Relaxed crystal structures

BaGeO3 (C2/c), relaxed in HSE06:
{"group": "C2/c", "cell": {"a": 13.23, "b": 7.658, "c": 11.681, "beta": 111.71}, "sites": [["Ba", "8f", 0.0874, 0.2391, 0.4993], ["Ba", "4c", 0.25, 0.25, 0], ["Ge", "8f", 0.124, 0.4577, 0.2468], ["Ge", "4e", 0, 0.8312, 0.25], ["O", "4e", 0, 0.3643, 0.25], ["O", "8f", 0.1088, 0.6916, 0.2483], ["O", "8f", 0.0478, 0.9305, 0.3915], ["O", "8f", 0.2207, 0.4087, 0.3883], ["O", "8f", 0.1256, 0.4088, 0.1044]]}

BaMg3Al2Ge2O10F2 (C2), relaxed in HSE06:
{"group": "C2", "cell": {"a": 5.378, "b": 9.325, "c": 10.442, "beta": 99.92}, "sites": [["Ba", "2a", 0, -0.0002, 0], ["Mg", "2b", 0, 0.5041, 0.5], ["Mg", "2b", 0, 0.8262, 0.5], ["Mg", "2b", 0, 0.1655, 0.5], ["Al", "4c", 0.5777, 0.1669, 0.2288], ["Ge", "4c", 0.5751, 0.8339, 0.225], ["O", "4c", 0.8467, 0.208, 0.1601], ["O", "4c", 0.8472, 0.7931, 0.1617], ["O", "4c", 0.4692, 0.0004, 0.1606], ["O", "4c", 0.6355, 0.1658, 0.3964], ["O", "4c", 0.6292, 0.8333, 0.3941], ["F", "4c", 0.1345, -0.0037, 0.4065]]}

BaMg2CdAl2Ge2O10F2 (C2), relaxed in HSE06:
{"group": "C2", "cell": {"a": 5.499, "b": 9.424, "c": 10.439, "beta": 101.26}, "sites": [["Ba", "2a", 0, -0.0006, 0], ["Cd", "2b", 0, 0.5035, 0.5], ["Mg", "2b", 0, 0.8277, 0.5], ["Mg", "2b", 0, 0.1657, 0.5], ["Al", "4c", 0.5793, 0.169, 0.2238], ["Ge", "4c", 0.5766, 0.8306, 0.2199], ["O", "4c", 0.8375, 0.213, 0.1535], ["O", "4c", 0.8369, 0.7865, 0.1545], ["O", "4c", 0.4767, -0.0003, 0.1623], ["O", "4c", 0.6448, 0.1783, 0.3924], ["O", "4c", 0.6389, 0.8217, 0.3896], ["F", "4c", 0.0893, -0.003, 0.3958]]}

BaMg2CdGa2Ge2O10F2 (C2), relaxed in HSE06:
{"group": "C2", "cell": {"a": 5.546, "b": 9.479, "c": 10.599, "beta": 101.19}, "sites": [["Ba", "2a", 0, -0.0009, 0], ["Cd", "2b", 0, 0.5007, 0.5], ["Mg", "2b", 0, 0.8288, 0.5], ["Mg", "2b", 0, 0.1651, 0.5], ["Ga", "4c", 0.5804, 0.1692, 0.2263], ["Ge", "4c", 0.5761, 0.8305, 0.2201], ["O", "4c", 0.8497, 0.2078, 0.1526], ["O", "4c", 0.8367, 0.7956, 0.154], ["O", "4c", 0.4613, -0.0043, 0.162], ["O", "4c", 0.6479, 0.1783, 0.3991], ["O", "4c", 0.6377, 0.8216, 0.3879], ["F", "4c", 0.0917, -0.0039, 0.3989]]}

BaMg2ZnGa2Ge2O10F2 (C2), relaxed in HSE06:
{"group": "C2", "cell": {"a": 5.453, "b": 9.37, "c": 10.574, "beta": 99.87}, "sites": [["Ba", "2a", 0, -0.0005, 0], ["Zn", "2b", 0, 0.5033, 0.5], ["Mg", "2b", 0, 0.8286, 0.5], ["Mg", "2b", 0, 0.1645, 0.5], ["Ga", "4c", 0.5768, 0.167, 0.2307], ["Ge", "4c", 0.573, 0.8335, 0.225], ["O", "4c", 0.8556, 0.2044, 0.1588], ["O", "4c", 0.8432, 0.8005, 0.1608], ["O", "4c", 0.4548, -0.0038, 0.1598], ["O", "4c", 0.6395, 0.1664, 0.4033], ["O", "4c", 0.6277, 0.8321, 0.3928], ["F", "4c", 0.1193, -0.0051, 0.4038]]}

BaMg3Ga2Ge2O10Cl2 (C2), relaxed in r2SCAN:
{"group": "C2", "cell": {"a": 5.585, "b": 9.743, "c": 10.273, "beta": 100.84}, "sites": [["Ba", "2a", 0, -0.0006, 0], ["Mg", "2b", 0, 0.5028, 0.5], ["Mg", "2b", 0, 0.8098, 0.5], ["Mg", "2b", 0, 0.186, 0.5], ["Ga", "4c", 0.5799, 0.1646, 0.225], ["Ge", "4c", 0.5757, 0.8343, 0.2182], ["O", "4c", 0.8343, 0.226, 0.15], ["O", "4c", 0.8239, 0.7765, 0.1518], ["O", "4c", 0.4994, -0.004, 0.1483], ["O", "4c", 0.6459, 0.1606, 0.4054], ["O", "4c", 0.6338, 0.838, 0.3942], ["Cl", "4c", 0.1069, -0.0036, 0.3452]]}

BaMg3Ga2Ge2O10Cl2 (C2), relaxed in HSE06:
{"group": "C2", "cell": {"a": 5.584, "b": 9.747, "c": 10.332, "beta": 100.86}, "sites": [["Ba", "2a", 0, -0.0003, 0], ["Mg", "2b", 0, 0.5033, 0.5], ["Mg", "2b", 0, 0.8094, 0.5], ["Mg", "2b", 0, 0.1868, 0.5], ["Ga", "4c", 0.5795, 0.1648, 0.2259], ["Ge", "4c", 0.5753, 0.8343, 0.2194], ["O", "4c", 0.8369, 0.224, 0.1523], ["O", "4c", 0.8255, 0.7789, 0.154], ["O", "4c", 0.4949, -0.0042, 0.1508], ["O", "4c", 0.6453, 0.161, 0.4053], ["O", "4c", 0.6331, 0.8378, 0.394], ["Cl", "4c", 0.1069, -0.0036, 0.3476]]}

BaMg3Al2Ge2O10Cl2 (C2), relaxed in r2SCAN:
{"group": "C2", "cell": {"a": 5.585, "b": 9.691, "c": 10.26, "beta": 104.85}, "sites": [["Ba", "2a", 0, 0.0018, 0], ["Mg", "2b", 0, 0.5041, 0.5], ["Mg", "2b", 0, 0.8078, 0.5], ["Mg", "2b", 0, 0.1856, 0.5], ["Al", "4c", 0.5468, 0.1653, 0.223], ["Ge", "4c", 0.5427, 0.8343, 0.2185], ["O", "4c", 0.7565, 0.2549, 0.1528], ["O", "4c", 0.7566, 0.7439, 0.1545], ["O", "4c", 0.5057, -0.0001, 0.15], ["O", "4c", 0.6315, 0.1603, 0.3996], ["O", "4c", 0.6248, 0.8388, 0.3969], ["Cl", "4c", 0.0844, -0.0028, 0.3398]]}

BaMg3GaAlGe2O10Cl2 (P21), relaxed in HSE06:
{"group": "P2_1", "cell": {"a": 5.618, "b": 9.747, "c": 10.437, "beta": 105.65}, "sites": [["Ba", "2a", 0.7657, 0.0042, -0.0128], ["Mg", "2a", 0.7517, 0.5037, 0.4983], ["Mg", "2a", 0.749, 0.808, 0.4975], ["Mg", "2a", 0.7525, 0.1868, 0.5013], ["Ga", "2a", 0.2913, 0.1652, 0.2265], ["Al", "2a", 0.7902, 0.6659, 0.2259], ["Ge", "2a", 0.2844, 0.8326, 0.221], ["Ge", "2a", 0.7847, 0.3358, 0.2197], ["O", "2a", 0.4917, 0.2661, 0.1505], ["O", "2a", -0.003, 0.7548, 0.1568], ["O", "2a", 0.4935, 0.737, 0.1618], ["O", "2a", -0.0147, 0.2431, 0.1512], ["O", "2a", 0.2464, 0.9948, 0.1475], ["O", "2a", 0.7553, 0.5013, 0.1544], ["O", "2a", 0.383, 0.1598, 0.4073], ["O", "2a", 0.8802, 0.661, 0.4003], ["O", "2a", 0.3692, 0.8399, 0.3967], ["O", "2a", 0.8714, 0.3376, 0.3959], ["Cl", "2a", 0.8304, 0.998, 0.3419], ["Cl", "2a", 0.3302, 0.4948, 0.3438]]}

BaMg3Ga2Ge2O10Cl2 (C2), relaxed in HSE06:
{"group": "C2", "cell": {"a": 5.643, "b": 9.791, "c": 10.482, "beta": 105.25}, "sites": [["Ba", "2a", 0, 0, 0], ["Mg", "2b", 0, 0.3152, 0.5], ["Mg", "2b", 0, 0.6939, 0.5], ["Mg", "2b", 0, 0.9994, 0.5], ["Ga", "4c", 0.1881, 0.3368, 0.2271], ["Ge", "4c", 0.189, 0.6683, 0.2202], ["O", "4c", 0.0707, 0.7677, 0.8442], ["O", "4c", 0.0846, 0.2353, 0.8483], ["O", "4c", 0.1436, 0.5062, 0.1489], ["O", "4c", 0.2222, 0.1639, 0.6047], ["O", "4c", 0.2259, 0.8422, 0.5929], ["Cl", "4c", 0.2347, 0.5069, 0.6559]]}

BaMg3Ga2Ge2O10Cl2 (P-1), relaxed in r2SCAN:
{"group": "P-1", "cell": {"a": 5.638, "b": 5.654, "c": 10.456, "alpha": 97.98, "beta": 97.85, "gamma": 120.27}, "sites": [["Ba", "1a", 0, 0, 0], ["Mg", "1b", 0, 0, 0.5], ["Mg", "2i", 0.6933, 0.3158, 0.4999], ["Ga", "2i", 0.8444, 0.5187, 0.2256], ["Ge", "2i", 0.5105, 0.8461, 0.2184], ["O", "2i", 0.1489, 0.6793, 0.1499], ["O", "2i", 0.6721, 0.1413, 0.1518], ["O", "2i", 0.6253, 0.6366, 0.1463], ["O", "2i", 0.6031, 0.9311, 0.3952], ["O", "2i", 0.9366, 0.6216, 0.4068], ["Cl", "2i", 0.2612, 0.2584, 0.3419]]}

BaMg3Ga2Ge2O10ClF (P21), relaxed in r2SCAN:
{"group": "P2_1", "cell": {"a": 5.505, "b": 9.557, "c": 10.396, "beta": 100.28}, "sites": [["Ba", "2a", 0.7383, -0.0005, 0.002], ["Mg", "2a", 0.7251, 0.5021, 0.4972], ["Mg", "2a", 0.7516, 0.819, 0.5035], ["Mg", "2a", 0.75, 0.1749, 0.5044], ["Ga", "2a", 0.3316, 0.166, 0.2257], ["Ga", "2a", 0.8288, 0.6664, 0.2289], ["Ge", "2a", 0.3276, 0.8331, 0.2178], ["Ge", "2a", 0.8247, 0.3352, 0.2238], ["O", "2a", 0.5966, 0.2184, 0.1503], ["O", "2a", 0.0998, 0.7101, 0.1557], ["O", "2a", 0.582, 0.783, 0.1487], ["O", "2a", 0.0936, 0.2975, 0.1619], ["O", "2a", 0.2412, 0.9963, 0.1461], ["O", "2a", 0.7147, 0.4968, 0.1595], ["O", "2a", 0.3964, 0.1667, 0.4022], ["O", "2a", 0.8886, 0.6595, 0.4059], ["O", "2a", 0.3858, 0.8314, 0.39], ["O", "2a", 0.876, 0.3388, 0.3964], ["Cl", "2a", 0.8726, 0.9964, 0.3437], ["F", "2a", 0.3663, 0.4943, 0.4117]]}

BaMg3Ga2Ge2O10Cl2 (P-1), relaxed in HSE06:
{"group": "P-1", "cell": {"a": 5.644, "b": 5.661, "c": 10.481, "alpha": 97.64, "beta": 97.43, "gamma": 120.19}, "sites": [["Ba", "1a", 0, 0, 0], ["Mg", "1b", 0, 0, 0.5], ["Mg", "2i", 0.6941, 0.3154, 0.4998], ["Ga", "2i", 0.8523, 0.5262, 0.2271], ["Ge", "2i", 0.5183, 0.8545, 0.2201], ["O", "2i", 0.1596, 0.6925, 0.1527], ["O", "2i", 0.6847, 0.151, 0.1547], ["O", "2i", 0.6361, 0.6478, 0.1488], ["O", "2i", 0.6055, 0.934, 0.3953], ["O", "2i", 0.9393, 0.6242, 0.4072], ["Cl", "2i", 0.2669, 0.2638, 0.344]]}

BaMg3Ga2Ge2O10Cl2 (P21/m), relaxed in HSE06:
{"group": "P2_1/m", "cell": {"a": 5.622, "b": 20.344, "c": 5.614, "beta": 120.48}, "sites": [["Ba", "2e", 0.6797, 0.25, 0.6704], ["Mg", "2a", 0, 0, 0], ["Mg", "4f", 0.6935, -0.0001, 0.3165], ["Ga", "4f", 0.0117, 0.1366, 0.3366], ["Ge", "4f", 0.3432, 0.1399, 0.0077], ["O", "4f", 0.2326, 0.1731, 0.6805], ["O", "4f", 0.6706, 0.1732, 0.2242], ["O", "4f", 0.1262, 0.1742, 0.1134], ["O", "4f", 0.0127, 0.0471, 0.3296], ["O", "4f", 0.3416, 0.0529, 0.0119], ["Cl", "4f", 0.6583, 0.0762, 0.6608]]}

BaMg3Ga2Ge2O10Cl2 (P-1), relaxed in HSE06:
{"group": "P-1", "cell": {"a": 5.675, "b": 20.319, "c": 5.668, "alpha": 94.47, "beta": 120.75, "gamma": 85.26}, "sites": [["Ba", "2i", 0.7181, 0.2511, 0.7021], ["Mg", "1a", 0, 0, 0], ["Mg", "1c", 0, 0.5, 0], ["Mg", "2i", 0.6944, 0.0003, 0.3155], ["Mg", "2i", 0.6945, 0.5002, 0.3152], ["Ga", "2i", 0.9879, 0.1364, 0.3588], ["Ga", "2i", 0.0419, 0.3635, 0.3149], ["Ge", "2i", 0.3166, 0.1398, 0.0345], ["Ge", "2i", 0.3722, 0.36, -0.0142], ["O", "2i", 0.16, 0.1733, 0.7105], ["O", "2i", 0.2519, 0.3273, 0.6514], ["O", "2i", 0.6375, 0.1727, 0.2387], ["O", "2i", 0.7078, 0.3259, 0.1589], ["O", "2i", 0.1097, 0.1751, 0.1624], ["O", "2i", 0.182, 0.3253, 0.1032], ["O", "2i", 0.0059, 0.0464, 0.3378], ["O", "2i", 0.0239, 0.4535, 0.322], ["O", "2i", 0.3323, 0.0523, 0.0231], ["O", "2i", 0.3533, 0.4477, 0.0056], ["Cl", "2i", 0.6402, 0.0778, 0.6762], ["Cl", "2i", 0.6756, 0.4224, 0.6458]]}
